Relaxed surfaces of Mg2PtNi (Fm-3m)

Miller indices refer to the conventional cell with roughly a = 6.1 Å. A slab's termination, or an adsorbate's site, needn't be the most stable one. Unless it was free, the lattice is the bulk crystal's, which may come from another functional.

A (110) slab (12 Mg, 6 Ni and 6 Pt atoms), relaxed in r2SCAN:
24
Lattice="4.375 0 0 0 6.1377 0 0 0 25.2576" pbc="T T F"
Mg 0 1.544 6.983
Mg 0 4.594 6.983
Pt 2.188 3.069 7.344
Ni 2.188 0 7.426
Pt 0 0 9.231
Ni 0 3.069 9.247
Mg 2.188 1.543 9.437
Mg 2.188 4.595 9.437
Mg 0 1.531 11.464
Mg 0 4.607 11.464
Ni 2.188 0 11.627
Pt 2.188 3.069 11.618
Pt 0 0 13.64
Ni 0 3.069 13.631
Mg 2.188 1.538 13.794
Mg 2.188 4.6 13.794
Mg 0 1.526 15.821
Mg 0 4.612 15.821
Ni 2.188 0 16.009
Pt 2.188 3.069 16.026
Ni 0 3.069 17.832
Pt 0 0 17.914
Mg 2.188 1.525 18.273
Mg 2.188 4.613 18.273

A (111) slab (12 Mg, 6 Ni and 6 Pt atoms), relaxed in r2SCAN:
24
Lattice="4.375 0 0 0 7.5374 0 0 0 25.0078" pbc="T T F"
Ni 2.188 3.824 7.753
Mg 0 5.221 7.854
Mg 2.188 1.21 8.047
Pt 0 2.681 8.818
Pt 2.188 6.196 9.016
Mg 0 0.075 9.683
Mg 2.188 3.689 10.074
Ni 0 5.096 10.671
Ni 2.188 1.127 10.777
Mg 0 2.484 11.556
Mg 2.188 6.188 11.66
Pt 0 7.498 12.354
Pt 2.188 3.647 12.652
Mg 0 4.957 13.347
Mg 2.188 1.123 13.451
Ni 0 2.48 14.23
Ni 2.188 6.049 14.336
Mg 0 7.456 14.933
Mg 2.188 3.531 15.324
Pt 0 4.948 15.991
Pt 2.188 0.926 16.189
Mg 0 2.397 16.959
Mg 2.188 5.924 17.153
Ni 0 7.32 17.254

A (331) slab (32 Mg, 16 Ni and 16 Pt atoms), relaxed in r2SCAN:
64
Lattice="4.375 0 0 0 18.9257 0 0 0 25.6708" pbc="T T F"
Mg 0 0.129 7.377
Mg 2.188 9.382 7.579
Ni 2.188 17.759 7.618
Pt 0 10.96 8.045
Mg 2.188 12.443 8.038
Pt 2.188 1.475 8.105
Mg 0 3.043 8.116
Mg 0 5.989 8.749
Ni 0 13.808 8.726
Mg 2.188 15.434 8.782
Ni 2.188 4.464 8.853
Pt 0 16.976 9.113
Pt 2.188 7.337 9.347
Mg 0 8.861 9.595
Mg 2.188 18.44 9.855
Ni 0 1.076 9.986
Ni 2.188 10.401 9.969
Mg 0 11.908 10.394
Mg 2.188 2.481 10.476
Pt 2.188 13.431 10.609
Pt 0 3.998 10.678
Mg 0 14.97 10.945
Mg 2.188 5.439 11.176
Ni 0 6.918 11.422
Ni 2.188 16.371 11.455
Mg 0 17.914 11.719
Mg 2.188 8.417 11.764
Pt 0 9.89 12.071
Pt 2.188 0.485 12.254
Mg 2.188 11.423 12.447
Mg 0 1.996 12.519
Ni 0 12.938 12.749
Ni 2.188 3.411 12.921
Mg 0 4.926 13.223
Mg 2.188 14.353 13.152
Pt 0 15.864 13.417
Pt 2.188 6.459 13.599
Mg 0 7.932 13.906
Mg 2.188 17.361 13.951
Ni 2.188 9.43 14.247
Ni 0 18.904 14.216
Mg 0 10.91 14.494
Mg 2.188 1.378 14.726
Pt 2.188 12.351 14.992
Pt 0 2.918 15.062
Mg 0 13.868 15.194
Mg 2.188 4.441 15.277
Ni 0 5.948 15.701
Ni 2.188 15.272 15.684
Mg 0 16.834 15.816
Mg 2.188 7.488 16.076
Pt 0 9.011 16.323
Pt 2.188 18.299 16.557
Ni 0 11.884 16.817
Mg 0 0.915 16.889
Ni 2.188 2.541 16.945
Mg 2.188 10.36 16.921
Mg 0 3.906 17.632
Pt 2.188 5.389 17.625
Mg 2.188 13.306 17.554
Pt 0 14.873 17.566
Mg 0 6.966 18.091
Ni 0 17.515 18.053
Mg 2.188 16.22 18.293

A (221) slab (20 Mg, 10 Ni and 10 Pt atoms), relaxed in r2SCAN:
40
Lattice="4.375 0 0 0 13.0318 0 0 0 24.6228" pbc="T T F"
Mg 2.188 8.629 7.252
Pt 0 10.139 7.922
Ni 2.188 3.841 8.03
Mg 0 5.123 8.029
Mg 2.188 11.606 8.051
Pt 2.188 6.392 8.758
Ni 0 12.887 8.919
Mg 2.188 1.417 9.085
Mg 0 7.879 9.197
Pt 0 2.869 9.595
Ni 2.188 9.393 9.743
Mg 2.188 4.272 10.379
Mg 0 10.812 10.381
Pt 2.188 12.295 10.717
Ni 0 5.759 10.791
Mg 0 0.715 11.294
Mg 2.188 7.193 11.271
Ni 2.188 2.053 11.744
Pt 0 8.601 11.77
Mg 0 3.521 12.267
Mg 2.188 10.105 12.356
Pt 2.188 5.025 12.852
Ni 0 11.573 12.879
Mg 2.188 12.911 13.328
Mg 0 6.433 13.352
Ni 2.188 7.867 13.832
Pt 0 1.33 13.906
Mg 2.188 2.813 14.242
Mg 0 9.353 14.243
Ni 0 4.233 14.879
Pt 2.188 10.756 15.028
Mg 2.188 5.746 15.426
Mg 0 12.208 15.538
Ni 2.188 0.739 15.704
Pt 0 7.233 15.865
Mg 0 2.019 16.572
Mg 2.188 8.503 16.594
Ni 0 9.785 16.593
Pt 2.188 3.486 16.701
Mg 0 4.996 17.37
